Relaxed structures from a DFT study of an adlayer of NH3 on Co(0001)

They can include metastable forms and reference structures, such as a clean host or a free molecule. Learned potentials proposed many of the starting structures, and made any amorphous part.

A slab (Co64H12N4, net moment 103.4 μB), relaxed in rev-vdW-DF2 with the first 32 atoms held:
80
Lattice="9.913 0 0 -4.9565 8.5849 0 0 0 22.5" pbc="T T F"
Co 0 1.431 6
Co 2.478 1.431 6
Co 4.957 1.431 6
Co 7.435 1.431 6
Co -1.239 3.577 6
Co 1.239 3.577 6
Co 3.717 3.577 6
Co 6.196 3.577 6
Co -2.478 5.723 6
Co 0 5.723 6
Co 2.478 5.723 6
Co 4.957 5.723 6
Co -3.717 7.87 6
Co -1.239 7.87 6
Co 1.239 7.87 6
Co 3.717 7.87 6
Co 1.239 0.715 8.001
Co 3.717 0.715 8.001
Co 6.196 0.715 8.001
Co 8.674 0.715 8.001
Co 0 2.862 8.001
Co 2.478 2.862 8.001
Co 4.957 2.862 8.001
Co 7.435 2.862 8.001
Co -1.239 5.008 8.001
Co 1.239 5.008 8.001
Co 3.717 5.008 8.001
Co 6.196 5.008 8.001
Co -2.478 7.154 8.001
Co 0 7.154 8.001
Co 2.478 7.154 8.001
Co 4.957 7.154 8.001
Co 2.502 1.418 10.045
Co 4.95 1.421 10.043
Co 7.454 1.417 10.045
Co -1.23 3.57 10.019
Co 1.244 3.566 10.019
Co 3.724 3.592 10.045
Co 6.203 3.586 10.044
Co -2.487 5.711 10.045
Co 0.006 5.726 10.018
Co 2.507 5.713 10.049
Co -3.713 7.861 10.014
Co -1.228 7.882 10.049
Co 1.245 7.862 10.02
Co 3.725 7.879 10.044
Co -0.007 1.421 10.051
Co 4.961 5.693 10.086
Co 2.459 2.853 11.945
Co 4.971 2.853 11.944
Co 7.444 2.856 11.946
Co 1.214 5.007 11.949
Co -2.473 7.158 11.944
Co 2.461 7.161 11.949
Co 1.244 0.709 11.954
Co 6.197 0.714 11.952
Co 0.018 2.876 11.971
Co -1.204 5.008 11.95
Co 0.016 7.132 11.969
Co 4.971 7.163 11.95
Co 3.723 0.713 12.097
Co 8.679 0.716 12.097
Co 3.686 5.005 12.1
Co 6.233 5.006 12.097
N 3.743 0.652 14.203
N 8.698 0.788 14.2
N 3.377 4.998 14.209
N 6.531 5.016 14.205
H 2.363 4.92 14.357
H -2.366 5.053 14.356
H 8.766 1.764 14.511
H -1.136 8.263 14.518
H 9.51 0.271 14.556
H 7.837 0.374 14.575
H 2.878 1.059 14.575
H 4.549 1.178 14.559
H 3.691 5.871 14.649
H 3.823 4.199 14.676
H 6.18 4.16 14.652
H 6.117 5.843 14.654

A slab (Co64H15N5, net moment 103.3 μB), relaxed in rev-vdW-DF2 with the first 32 atoms held:
84
Lattice="9.913 0 0 -4.9565 8.5849 0 0 0 22.5" pbc="T T F"
Co 0 1.431 6
Co 2.478 1.431 6
Co 4.957 1.431 6
Co 7.435 1.431 6
Co -1.239 3.577 6
Co 1.239 3.577 6
Co 3.717 3.577 6
Co 6.196 3.577 6
Co -2.478 5.723 6
Co 0 5.723 6
Co 2.478 5.723 6
Co 4.957 5.723 6
Co -3.717 7.87 6
Co -1.239 7.87 6
Co 1.239 7.87 6
Co 3.717 7.87 6
Co 1.239 0.715 8.001
Co 3.717 0.715 8.001
Co 6.196 0.715 8.001
Co 8.674 0.715 8.001
Co 0 2.862 8.001
Co 2.478 2.862 8.001
Co 4.957 2.862 8.001
Co 7.435 2.862 8.001
Co -1.239 5.008 8.001
Co 1.239 5.008 8.001
Co 3.717 5.008 8.001
Co 6.196 5.008 8.001
Co -2.478 7.154 8.001
Co 0 7.154 8.001
Co 2.478 7.154 8.001
Co 4.957 7.154 8.001
Co 2.507 1.42 10.037
Co 7.419 1.42 10.034
Co 0.008 1.452 10.039
Co -1.216 3.561 10.038
Co 1.228 3.56 10.038
Co 3.725 3.589 10.041
Co 6.201 3.59 10.041
Co -2.489 5.705 10.037
Co 0.007 5.728 10.008
Co 2.502 5.705 10.038
Co -3.718 7.861 10.007
Co -1.229 7.885 10.042
Co 1.241 7.884 10.042
Co 3.73 7.86 10.007
Co 4.963 1.409 10.082
Co 4.962 5.696 10.089
Co 1.226 0.698 11.932
Co 8.695 0.698 11.93
Co 2.479 2.862 11.934
Co 7.44 2.861 11.932
Co -1.211 5.023 11.936
Co 1.216 5.022 11.936
Co -2.477 7.154 11.924
Co 2.484 7.152 11.927
Co 4.96 2.871 11.954
Co 0.005 7.122 11.955
Co 4.959 7.187 11.96
Co 3.693 0.715 12.091
Co 6.227 0.714 12.088
Co 0.003 2.858 12.105
Co 3.69 5.011 12.095
Co 6.231 5.01 12.098
N 3.43 0.581 14.207
N 6.507 0.574 14.202
N -0.009 2.762 14.231
N 3.419 5.178 14.209
N 6.506 5.186 14.213
H 7.521 0.478 14.343
H 2.415 0.52 14.36
H -2.39 5.248 14.357
H 2.404 5.265 14.351
H 0.039 1.774 14.512
H -0.869 3.171 14.613
H 0.793 3.26 14.634
H 3.849 6.037 14.577
H 6.098 6.061 14.57
H -1.113 8.304 14.587
H 1.112 8.314 14.591
H 3.786 1.396 14.723
H 6.186 1.404 14.718
H 3.754 4.364 14.741
H 6.149 4.388 14.753

A slab (Co64H15N5, net moment 103.3 μB), relaxed in rev-vdW-DF2 with the first 32 atoms held:
84
Lattice="9.913 0 0 -4.9565 8.5849 0 0 0 22.5" pbc="T T F"
Co 0 1.431 6
Co 2.478 1.431 6
Co 4.957 1.431 6
Co 7.435 1.431 6
Co -1.239 3.577 6
Co 1.239 3.577 6
Co 3.717 3.577 6
Co 6.196 3.577 6
Co -2.478 5.723 6
Co 0 5.723 6
Co 2.478 5.723 6
Co 4.957 5.723 6
Co -3.717 7.87 6
Co -1.239 7.87 6
Co 1.239 7.87 6
Co 3.717 7.87 6
Co 1.239 0.715 8.001
Co 3.717 0.715 8.001
Co 6.196 0.715 8.001
Co 8.674 0.715 8.001
Co 0 2.862 8.001
Co 2.478 2.862 8.001
Co 4.957 2.862 8.001
Co 7.435 2.862 8.001
Co -1.239 5.008 8.001
Co 1.239 5.008 8.001
Co 3.717 5.008 8.001
Co 6.196 5.008 8.001
Co -2.478 7.154 8.001
Co 0 7.154 8.001
Co 2.478 7.154 8.001
Co 4.957 7.154 8.001
Co 0.017 1.426 10.012
Co 2.497 1.412 10.044
Co 4.948 1.416 10.038
Co 7.438 1.445 10.04
Co -1.247 3.559 10.038
Co 1.24 3.592 10.043
Co 3.729 3.577 10.007
Co 6.222 3.565 10.036
Co -2.465 5.743 10.037
Co 0.023 5.711 10.034
Co 2.471 5.708 10.041
Co 4.962 5.737 10.04
Co 1.246 7.871 10.007
Co 3.742 7.855 10.038
Co -3.71 7.842 10.085
Co -1.254 7.877 10.079
Co 6.212 0.691 11.944
Co 8.681 0.721 11.934
Co 2.481 2.869 11.935
Co 4.961 2.887 11.931
Co -1.223 4.985 11.922
Co 3.737 4.988 11.946
Co 6.193 4.996 11.938
Co 0.031 7.157 11.941
Co 2.459 7.17 11.933
Co 1.231 0.738 11.954
Co 0.018 2.837 11.956
Co 3.739 0.749 12.086
Co 7.436 2.858 12.097
Co 1.245 5.006 12.101
Co -2.458 7.129 12.091
Co 4.924 7.154 12.09
N 3.794 1.082 14.198
N 7.418 2.691 14.213
N 1.396 4.946 14.216
N -2.269 6.816 14.225
N 4.613 7.271 14.202
H 4.137 2.044 14.319
H 3.606 7.447 14.323
H -2.692 5.899 14.415
H -1.259 6.722 14.397
H 7.211 1.714 14.46
H 2.318 4.565 14.467
H 2.852 1.046 14.611
H -1.578 2.933 14.607
H 6.697 3.296 14.624
H 0.675 4.336 14.621
H 1.306 5.889 14.612
H 5.109 8.074 14.61
H 4.429 0.448 14.7
H 4.852 6.409 14.709
H -2.652 7.496 14.896

A slab (Co64H15N5, net moment 103.3 μB), relaxed in rev-vdW-DF2 with the first 32 atoms held:
84
Lattice="9.913 0 0 -4.9565 8.5849 0 0 0 22.5" pbc="T T F"
Co 0 1.431 6
Co 2.478 1.431 6
Co 4.957 1.431 6
Co 7.435 1.431 6
Co -1.239 3.577 6
Co 1.239 3.577 6
Co 3.717 3.577 6
Co 6.196 3.577 6
Co -2.478 5.723 6
Co 0 5.723 6
Co 2.478 5.723 6
Co 4.957 5.723 6
Co -3.717 7.87 6
Co -1.239 7.87 6
Co 1.239 7.87 6
Co 3.717 7.87 6
Co 1.239 0.715 8.001
Co 3.717 0.715 8.001
Co 6.196 0.715 8.001
Co 8.674 0.715 8.001
Co 0 2.862 8.001
Co 2.478 2.862 8.001
Co 4.957 2.862 8.001
Co 7.435 2.862 8.001
Co -1.239 5.008 8.001
Co 1.239 5.008 8.001
Co 3.717 5.008 8.001
Co 6.196 5.008 8.001
Co -2.478 7.154 8.001
Co 0 7.154 8.001
Co 2.478 7.154 8.001
Co 4.957 7.154 8.001
Co 0.008 1.447 10.043
Co 2.502 1.407 10.036
Co 4.946 1.415 10.037
Co 7.441 1.441 10.041
Co 1.221 3.56 10.032
Co 3.726 3.583 10.006
Co 6.221 3.565 10.036
Co -2.468 5.721 10.012
Co 0.001 5.736 10.035
Co 2.49 5.72 10.009
Co 4.959 5.736 10.048
Co -3.723 7.855 10.041
Co 1.234 7.858 10.04
Co 3.742 7.864 10.041
Co -1.233 3.549 10.081
Co -1.213 7.877 10.086
Co 1.238 0.704 11.935
Co 6.21 0.706 11.938
Co 2.494 2.878 11.921
Co 4.937 2.885 11.924
Co -1.251 5.019 11.943
Co 1.271 5 11.921
Co 6.198 5.013 11.942
Co 2.496 7.153 11.939
Co 8.667 0.712 11.952
Co 3.71 4.981 11.967
Co -2.477 7.136 11.958
Co 3.711 0.736 12.097
Co 0.028 2.865 12.095
Co 7.401 2.861 12.088
Co 0.025 7.122 12.09
Co 4.956 7.149 12.098
N 3.6 0.967 14.227
N 0.279 2.944 14.223
N 7.1 2.929 14.202
N 0.269 6.917 14.203
N 4.887 6.993 14.205
H 6.082 2.938 14.342
H 0.829 6.066 14.343
H 3.343 1.952 14.37
H 1.264 3.205 14.365
H 4.248 6.23 14.464
H 2.859 0.376 14.626
H 7.464 3.798 14.616
H 5.822 6.776 14.57
H 0.809 7.694 14.606
H 4.547 7.866 14.625
H 4.473 0.803 14.744
H 0.117 2.03 14.666
H 7.487 2.111 14.692
H -0.294 3.654 14.696
H -0.624 6.806 14.702

A slab (Co64H15N5, net moment 103.4 μB), relaxed in rev-vdW-DF2 with the first 32 atoms held:
84
Lattice="9.913 0 0 -4.9565 8.5849 0 0 0 22.5" pbc="T T F"
Co 0 1.431 6
Co 2.478 1.431 6
Co 4.957 1.431 6
Co 7.435 1.431 6
Co -1.239 3.577 6
Co 1.239 3.577 6
Co 3.717 3.577 6
Co 6.196 3.577 6
Co -2.478 5.723 6
Co 0 5.723 6
Co 2.478 5.723 6
Co 4.957 5.723 6
Co -3.717 7.87 6
Co -1.239 7.87 6
Co 1.239 7.87 6
Co 3.717 7.87 6
Co 1.239 0.715 8.001
Co 3.717 0.715 8.001
Co 6.196 0.715 8.001
Co 8.674 0.715 8.001
Co 0 2.862 8.001
Co 2.478 2.862 8.001
Co 4.957 2.862 8.001
Co 7.435 2.862 8.001
Co -1.239 5.008 8.001
Co 1.239 5.008 8.001
Co 3.717 5.008 8.001
Co 6.196 5.008 8.001
Co -2.478 7.154 8.001
Co 0 7.154 8.001
Co 2.478 7.154 8.001
Co 4.957 7.154 8.001
Co 0.009 1.445 10.05
Co 2.49 1.424 10.015
Co 4.977 1.419 10.044
Co 7.425 1.414 10.032
Co -1.207 3.561 10.029
Co 1.228 3.56 10.035
Co 3.722 3.592 10.04
Co 6.205 3.595 10.034
Co -2.492 5.707 10.033
Co 0.009 5.749 10.027
Co 2.502 5.713 10.034
Co -3.715 7.863 10.016
Co -1.215 7.858 10.047
Co 3.727 7.861 10.013
Co 4.962 5.698 10.09
Co 1.226 7.877 10.079
Co 8.691 0.691 11.939
Co 2.493 2.837 11.939
Co 4.95 2.867 11.938
Co 7.462 2.867 11.918
Co -1.223 4.993 11.919
Co 1.225 5 11.916
Co -2.487 7.166 11.933
Co 2.495 7.162 11.942
Co 1.261 0.684 11.959
Co 3.699 0.733 11.96
Co 4.956 7.182 11.965
Co 6.214 0.751 12.081
Co 0.013 2.847 12.12
Co 3.68 5.012 12.09
Co 6.224 5.005 12.095
Co -0.008 7.136 12.09
N 6.336 1.032 14.2
N 0.192 2.548 14.231
N 3.376 5.029 14.212
N 6.425 5.111 14.223
N -0.197 7.016 14.22
H 6.773 1.954 14.328
H 2.358 5.089 14.335
H -2.506 4.876 14.411
H -0.507 6.057 14.411
H -0.308 1.69 14.495
H 1.185 2.404 14.457
H 6.256 6.074 14.543
H -0.928 7.662 14.548
H 6.945 0.336 14.651
H 5.416 1.057 14.658
H 3.69 4.161 14.665
H 3.795 5.848 14.672
H -0.17 3.332 14.787
H 5.844 4.462 14.767
H 0.666 7.172 14.755

A slab (Co64H18N6, net moment 103.4 μB), relaxed in rev-vdW-DF2 with the first 32 atoms held:
88
Lattice="9.913 0 0 -4.9565 8.5849 0 0 0 22.5" pbc="T T F"
Co 0 1.431 6
Co 2.478 1.431 6
Co 4.957 1.431 6
Co 7.435 1.431 6
Co -1.239 3.577 6
Co 1.239 3.577 6
Co 3.717 3.577 6
Co 6.196 3.577 6
Co -2.478 5.723 6
Co 0 5.723 6
Co 2.478 5.723 6
Co 4.957 5.723 6
Co -3.717 7.87 6
Co -1.239 7.87 6
Co 1.239 7.87 6
Co 3.717 7.87 6
Co 1.239 0.715 8.001
Co 3.717 0.715 8.001
Co 6.196 0.715 8.001
Co 8.674 0.715 8.001
Co 0 2.862 8.001
Co 2.478 2.862 8.001
Co 4.957 2.862 8.001
Co 7.435 2.862 8.001
Co -1.239 5.008 8.001
Co 1.239 5.008 8.001
Co 3.717 5.008 8.001
Co 6.196 5.008 8.001
Co -2.478 7.154 8.001
Co 0 7.154 8.001
Co 2.478 7.154 8.001
Co 4.957 7.154 8.001
Co 0.019 1.414 10.03
Co 2.468 1.424 10.035
Co 4.973 1.414 10.035
Co -1.258 3.557 10.025
Co 1.248 3.596 10.03
Co 3.729 3.59 10.035
Co 6.22 3.561 10.03
Co -2.472 5.749 10.024
Co 0.032 5.707 10.026
Co 4.945 5.715 10.03
Co -1.254 7.856 10.03
Co 1.25 7.883 10.029
Co 3.724 7.866 10.011
Co 7.421 1.438 10.081
Co 2.486 5.697 10.081
Co -3.693 7.879 10.082
Co 3.704 0.725 11.933
Co 8.68 0.692 11.945
Co 4.956 2.84 11.933
Co 0.001 2.877 11.906
Co 2.5 2.866 11.933
Co -1.236 5.005 11.912
Co 6.215 5 11.905
Co -0.009 7.142 11.907
Co 2.499 7.163 11.944
Co 4.94 7.161 11.944
Co 6.175 0.679 12.082
Co 1.223 0.751 12.087
Co 7.45 2.873 12.101
Co 1.223 5.011 12.099
Co 3.763 5.003 12.087
Co -2.469 7.133 12.099
N 5.927 0.48 14.207
N 1.178 1.071 14.214
N 7.711 2.876 14.248
N 4.068 4.877 14.213
N 1.101 5.23 14.242
N -2.594 6.913 14.242
H 0.841 2.038 14.307
H 5.072 4.674 14.3
H 0.297 8.295 14.309
H -1.502 3.605 14.429
H 0.122 5.476 14.43
H -2.307 5.946 14.431
H 2.113 1.036 14.645
H 5.502 1.312 14.64
H 8.113 1.983 14.565
H 3.564 4.091 14.648
H 1.68 6.019 14.56
H -3.569 7.01 14.558
H 6.786 0.216 14.711
H 0.527 0.46 14.727
H 3.877 5.749 14.727
H 6.881 3.087 14.819
H 1.332 4.401 14.807
H -2 7.536 14.806

A slab (Co64H18N6, net moment 103.3 μB), relaxed in rev-vdW-DF2 with the first 32 atoms held:
88
Lattice="9.913 0 0 -4.9565 8.5849 0 0 0 22.5" pbc="T T F"
Co 0 1.431 6
Co 2.478 1.431 6
Co 4.957 1.431 6
Co 7.435 1.431 6
Co -1.239 3.577 6
Co 1.239 3.577 6
Co 3.717 3.577 6
Co 6.196 3.577 6
Co -2.478 5.723 6
Co 0 5.723 6
Co 2.478 5.723 6
Co 4.957 5.723 6
Co -3.717 7.87 6
Co -1.239 7.87 6
Co 1.239 7.87 6
Co 3.717 7.87 6
Co 1.239 0.715 8.001
Co 3.717 0.715 8.001
Co 6.196 0.715 8.001
Co 8.674 0.715 8.001
Co 0 2.862 8.001
Co 2.478 2.862 8.001
Co 4.957 2.862 8.001
Co 7.435 2.862 8.001
Co -1.239 5.008 8.001
Co 1.239 5.008 8.001
Co 3.717 5.008 8.001
Co 6.196 5.008 8.001
Co -2.478 7.154 8.001
Co 0 7.154 8.001
Co 2.478 7.154 8.001
Co 4.957 7.154 8.001
Co 4.978 1.418 10.037
Co 7.423 1.418 10.028
Co 0.004 1.456 10.028
Co 2.485 1.451 10.034
Co 3.703 3.561 10.035
Co 6.201 3.579 10
Co -2.452 5.708 10.037
Co 2.458 5.707 10.028
Co 4.962 5.742 10.031
Co -3.731 7.855 10.031
Co -1.238 7.865 10
Co 1.245 7.886 10.028
Co 3.743 7.855 10.023
Co -1.208 3.585 10.078
Co 1.246 3.574 10.13
Co 0.008 5.692 10.078
Co 1.251 0.697 11.921
Co 3.714 0.687 11.932
Co 8.668 0.7 11.91
Co 4.981 2.879 11.93
Co 7.404 2.86 11.927
Co 3.738 5.008 11.921
Co 6.174 4.99 11.929
Co -2.473 7.181 11.931
Co -0.016 7.182 11.926
Co 2.489 7.167 11.91
Co 6.198 0.713 12.107
Co -0.022 2.822 12.084
Co 2.524 2.838 12.095
Co -1.278 5.029 12.092
Co 1.261 5.048 12.084
Co 4.959 7.153 12.102
N 6.094 0.771 14.243
N -0.221 2.423 14.211
N 2.903 2.641 14.238
N -1.661 5.228 14.237
N 1.469 5.444 14.212
N 5.061 7.099 14.238
H 1.033 6.368 14.341
H 0.24 1.515 14.358
H 2.996 1.628 14.397
H -1.23 2.273 14.351
H 3.831 3.069 14.371
H -2.59 4.801 14.365
H 2.478 5.564 14.368
H -1.753 6.242 14.391
H -3.984 7.557 14.546
H 5.225 0.313 14.55
H 6.077 1.751 14.554
H 5.077 6.12 14.553
H 6.89 0.297 14.689
H 4.264 7.574 14.682
H 0.107 3.065 14.949
H 2.277 3.019 14.963
H 1.107 4.821 14.951
H -1.04 4.853 14.968

A slab (Co64H18N6, net moment 103.4 μB), relaxed in rev-vdW-DF2 with the first 32 atoms held:
88
Lattice="9.913 0 0 -4.9565 8.5849 0 0 0 22.5" pbc="T T F"
Co 0 1.431 6
Co 2.478 1.431 6
Co 4.957 1.431 6
Co 7.435 1.431 6
Co -1.239 3.577 6
Co 1.239 3.577 6
Co 3.717 3.577 6
Co 6.196 3.577 6
Co -2.478 5.723 6
Co 0 5.723 6
Co 2.478 5.723 6
Co 4.957 5.723 6
Co -3.717 7.87 6
Co -1.239 7.87 6
Co 1.239 7.87 6
Co 3.717 7.87 6
Co 1.239 0.715 8.001
Co 3.717 0.715 8.001
Co 6.196 0.715 8.001
Co 8.674 0.715 8.001
Co 0 2.862 8.001
Co 2.478 2.862 8.001
Co 4.957 2.862 8.001
Co 7.435 2.862 8.001
Co -1.239 5.008 8.001
Co 1.239 5.008 8.001
Co 3.717 5.008 8.001
Co 6.196 5.008 8.001
Co -2.478 7.154 8.001
Co 0 7.154 8.001
Co 2.478 7.154 8.001
Co 4.957 7.154 8.001
Co 0.021 1.415 10.03
Co 2.467 1.422 10.042
Co 4.976 1.415 10.042
Co -1.257 3.556 10.027
Co 1.25 3.595 10.035
Co 3.728 3.571 10.014
Co 6.221 3.563 10.043
Co -2.473 5.744 10.035
Co 0.03 5.705 10.029
Co 4.962 5.724 10.016
Co -1.252 7.853 10.034
Co 1.248 7.888 10.034
Co 3.728 7.865 10.013
Co 7.419 1.44 10.082
Co 2.47 5.709 10.05
Co -3.694 7.877 10.091
Co 3.706 0.719 11.939
Co 8.678 0.693 11.937
Co 0.008 2.878 11.911
Co 2.511 2.868 11.947
Co 4.94 2.864 11.943
Co -1.222 5.002 11.918
Co 6.181 5.003 11.934
Co 0.002 7.133 11.918
Co 2.507 7.152 11.939
Co 3.752 5.002 11.963
Co 4.929 7.137 11.966
Co 1.219 0.745 12.087
Co 6.171 0.683 12.095
Co 7.452 2.881 12.101
Co 1.252 5.008 12.117
Co -2.465 7.128 12.098
N 5.989 0.455 14.213
N 1.086 0.976 14.212
N 7.594 2.967 14.218
N 1.499 5.122 14.237
N -2.538 6.848 14.229
H 0.334 8.297 14.336
H 0.631 1.885 14.361
H 4.21 3.191 14.401
H -1.685 3.74 14.444
H 2.275 5.773 14.422
H -1.976 6.007 14.405
H -3.508 6.641 14.508
H 6.871 0.12 14.62
H 8.03 2.109 14.576
H 1.754 4.211 14.635
H 0.504 0.253 14.656
H 2.01 1.017 14.662
H 5.659 1.29 14.719
H 6.693 3.112 14.705
H 0.655 5.468 14.708
H -2.162 7.599 14.822
N 4.656 3.232 15.339
H 4.718 4.233 15.56
H 4 2.821 16.013

A slab (Co64H18N6, net moment 103.2 μB), relaxed in rev-vdW-DF2 with the first 32 atoms held:
88
Lattice="9.913 0 0 -4.9565 8.5849 0 0 0 22.5" pbc="T T F"
Co 0 1.431 6
Co 2.478 1.431 6
Co 4.957 1.431 6
Co 7.435 1.431 6
Co -1.239 3.577 6
Co 1.239 3.577 6
Co 3.717 3.577 6
Co 6.196 3.577 6
Co -2.478 5.723 6
Co 0 5.723 6
Co 2.478 5.723 6
Co 4.957 5.723 6
Co -3.717 7.87 6
Co -1.239 7.87 6
Co 1.239 7.87 6
Co 3.717 7.87 6
Co 1.239 0.715 8.001
Co 3.717 0.715 8.001
Co 6.196 0.715 8.001
Co 8.674 0.715 8.001
Co 0 2.862 8.001
Co 2.478 2.862 8.001
Co 4.957 2.862 8.001
Co 7.435 2.862 8.001
Co -1.239 5.008 8.001
Co 1.239 5.008 8.001
Co 3.717 5.008 8.001
Co 6.196 5.008 8.001
Co -2.478 7.154 8.001
Co 0 7.154 8.001
Co 2.478 7.154 8.001
Co 4.957 7.154 8.001
Co 0.022 1.416 10.043
Co 2.466 1.42 10.032
Co 7.444 1.448 10.039
Co 4.957 1.452 10.034
Co -1.251 3.564 10.038
Co 1.245 3.58 10.006
Co -2.484 5.718 10.01
Co 0.007 5.742 10.043
Co 2.498 5.708 10.039
Co 4.949 5.707 10.045
Co -3.708 7.888 10.043
Co -1.218 7.853 10.035
Co 1.223 7.857 10.036
Co 3.719 7.87 10.007
Co 3.747 3.587 10.078
Co 6.2 3.551 10.085
Co 3.709 0.697 11.915
Co 6.21 0.704 11.931
Co 8.667 0.694 11.944
Co 0.025 2.879 11.932
Co 2.453 2.868 11.935
Co -1.242 5.015 11.938
Co 1.226 4.986 11.943
Co -2.488 7.129 11.944
Co 2.48 7.181 11.93
Co 4.96 7.161 11.939
Co 6.206 5.028 11.956
Co 1.248 0.711 12.114
Co 4.942 2.837 12.089
Co 7.474 2.861 12.092
Co 3.701 5.04 12.091
Co -0.002 7.156 12.113
N 1.122 0.704 14.226
N 4.745 2.502 14.224
N 7.793 2.901 14.207
N 3.582 5.341 14.205
N 0.068 7.052 14.224
H -1.127 3.143 14.33
H 3.306 6.325 14.325
H 5.168 1.584 14.408
H 3.736 2.408 14.393
H 0.173 0.39 14.464
H 0.284 6.077 14.466
H -3.004 6.247 14.465
H 1.242 1.663 14.574
H 7.625 1.987 14.648
H 2.868 4.747 14.647
H 0.831 7.646 14.568
H 1.792 0.076 14.691
H 7.239 3.627 14.679
H 4.486 5.218 14.679
H -0.813 7.309 14.692
H 5.125 3.173 14.906
N -2.815 6.544 15.443
H -2.29 5.789 15.897
H -3.716 6.613 15.927

A slab (Co64H21N7, net moment 103.3 μB), relaxed in rev-vdW-DF2 with the first 32 atoms held:
92
Lattice="9.913 0 0 -4.9565 8.5849 0 0 0 22.5" pbc="T T F"
Co 0 1.431 6
Co 2.478 1.431 6
Co 4.957 1.431 6
Co 7.435 1.431 6
Co -1.239 3.577 6
Co 1.239 3.577 6
Co 3.717 3.577 6
Co 6.196 3.577 6
Co -2.478 5.723 6
Co 0 5.723 6
Co 2.478 5.723 6
Co 4.957 5.723 6
Co -3.717 7.87 6
Co -1.239 7.87 6
Co 1.239 7.87 6
Co 3.717 7.87 6
Co 1.239 0.715 8.001
Co 3.717 0.715 8.001
Co 6.196 0.715 8.001
Co 8.674 0.715 8.001
Co 0 2.862 8.001
Co 2.478 2.862 8.001
Co 4.957 2.862 8.001
Co 7.435 2.862 8.001
Co -1.239 5.008 8.001
Co 1.239 5.008 8.001
Co 3.717 5.008 8.001
Co 6.196 5.008 8.001
Co -2.478 7.154 8.001
Co 0 7.154 8.001
Co 2.478 7.154 8.001
Co 4.957 7.154 8.001
Co 2.465 1.413 10.041
Co 4.962 1.435 10.014
Co 7.442 1.425 10.018
Co -1.212 3.557 10.034
Co 1.225 3.564 10.036
Co 3.723 3.591 10.04
Co 6.204 3.593 10.049
Co -2.497 5.704 10.026
Co 0.004 5.75 10.028
Co 2.505 5.714 10.034
Co -3.714 7.888 10.034
Co -1.214 7.858 10.032
Co 3.722 7.87 10.006
Co 0.029 1.439 10.092
Co 4.963 5.693 10.076
Co 1.225 7.857 10.052
Co 3.734 0.733 11.935
Co 7.438 2.834 11.941
Co 2.489 2.853 11.935
Co -1.227 5.013 11.916
Co 1.23 5.027 11.914
Co -2.467 7.135 11.908
Co 2.485 7.181 11.941
Co 4.94 7.155 11.923
Co 6.207 0.74 11.967
Co 8.655 0.697 11.953
Co 4.958 2.837 11.956
Co 1.26 0.67 12.122
Co -0.005 2.882 12.105
Co 3.684 5.003 12.088
Co 6.223 5.006 12.098
Co -0.006 7.168 12.126
N 1.291 0.268 14.235
N 0.092 3.017 14.213
N 6.469 4.792 14.242
N 3.451 5.161 14.211
N 0.003 7.338 14.249
H -3.552 7.833 14.25
H 7.735 0.739 14.435
H 4.064 1.96 14.416
H -2.427 4.844 14.376
H 2.441 5.165 14.398
H 1.067 2.878 14.504
H 6.172 3.841 14.501
H -0.172 3.974 14.468
H 3.822 6.073 14.51
H 0.96 7.576 14.535
H -0.623 8.071 14.61
H 0.409 0.481 14.72
H -0.51 2.349 14.725
H -0.254 6.447 14.688
H 2.089 0.67 14.755
H 3.881 4.409 14.765
H 6.035 5.471 14.882
N 8.11 0.858 15.397
N 3.905 1.653 15.397
H 4.829 1.525 15.822
H 3.14 8.519 15.843
H 7.442 1.444 15.91
H 3.451 2.421 15.904

A slab (Co64H21N7, net moment 103.3 μB), relaxed in rev-vdW-DF2 with the first 32 atoms held:
92
Lattice="9.913 0 0 -4.9565 8.5849 0 0 0 22.5" pbc="T T F"
Co 0 1.431 6
Co 2.478 1.431 6
Co 4.957 1.431 6
Co 7.435 1.431 6
Co -1.239 3.577 6
Co 1.239 3.577 6
Co 3.717 3.577 6
Co 6.196 3.577 6
Co -2.478 5.723 6
Co 0 5.723 6
Co 2.478 5.723 6
Co 4.957 5.723 6
Co -3.717 7.87 6
Co -1.239 7.87 6
Co 1.239 7.87 6
Co 3.717 7.87 6
Co 1.239 0.715 8.001
Co 3.717 0.715 8.001
Co 6.196 0.715 8.001
Co 8.674 0.715 8.001
Co 0 2.862 8.001
Co 2.478 2.862 8.001
Co 4.957 2.862 8.001
Co 7.435 2.862 8.001
Co -1.239 5.008 8.001
Co 1.239 5.008 8.001
Co 3.717 5.008 8.001
Co 6.196 5.008 8.001
Co -2.478 7.154 8.001
Co 0 7.154 8.001
Co 2.478 7.154 8.001
Co 4.957 7.154 8.001
Co 0.024 1.413 10.033
Co 2.467 1.418 10.043
Co 4.957 1.424 10.014
Co 7.439 1.45 10.049
Co -1.261 3.562 10.029
Co 1.244 3.598 10.028
Co 3.731 3.595 10.038
Co 6.221 3.562 10.037
Co 0.028 5.711 10.038
Co 4.945 5.715 10.031
Co -2.475 5.75 10.026
Co -1.252 7.855 10.046
Co 1.247 7.864 10.015
Co 3.72 7.863 10.014
Co 2.485 5.698 10.089
Co -3.693 7.882 10.083
Co 8.665 0.694 11.937
Co 4.96 2.828 11.939
Co -0.014 2.878 11.906
Co 2.499 2.868 11.923
Co -1.249 5.003 11.919
Co 6.212 5 11.913
Co 0.009 7.173 11.943
Co 4.939 7.161 11.94
Co 3.738 0.73 11.955
Co 6.186 0.69 11.958
Co 2.48 7.18 11.96
Co 1.219 0.756 12.109
Co 7.434 2.845 12.137
Co 1.218 5.007 12.102
Co 3.761 5.008 12.091
Co -2.472 7.139 12.092
N 1.179 1.163 14.222
H 1.009 2.177 14.228
N 4.017 4.836 14.209
N 0.994 5.197 14.248
N -2.486 7.018 14.22
N 7.482 2.703 14.251
H 5.14 0.497 14.437
H 5.03 4.842 14.379
H -0.017 5.105 14.405
H 3.66 3.922 14.518
H -2.268 6.044 14.458
H 1.265 6.156 14.505
H 3.499 8.009 14.458
H 8.382 2.318 14.559
H 7.397 3.645 14.647
H -3.407 7.244 14.612
H -1.772 7.62 14.649
H 2.092 1.023 14.669
H 6.744 2.11 14.667
H 0.427 0.71 14.778
H 3.591 5.587 14.767
H 1.468 4.531 14.873
N 5.288 0.741 15.435
N 3.657 8.34 15.428
H 7.723 0.165 15.735
H 4.516 1.36 15.705
H 3.835 7.525 16.023
H 0.236 8.465 15.985
